Relaxed crystal structures

CaTa2O6 (C2/m), relaxed in r2SCAN:
{"group": "C2/m", "cell": {"a": 9.976, "b": 3.817, "c": 7.241, "beta": 116.1}, "sites": [["Ca", "2a", 0, 0, 0], ["Ta", "4i", 0.8214, 0, 0.374], ["O", "4i", 0.9841, 0, 0.3138], ["O", "4i", 0.6631, 0, 0.1214], ["O", "4i", 0.2995, 0, 0.4336]]}

CaTa2O6 (P-3), relaxed in PBE0:
{"group": "P-3", "cell": {"a": 5.274, "c": 5.004}, "sites": [["Ca", "1a", 0, 0, 0], ["Ta", "2d", "1/3", "2/3", 0.5101], ["O", "6g", 0.3703, -0.0012, 0.2855]]}
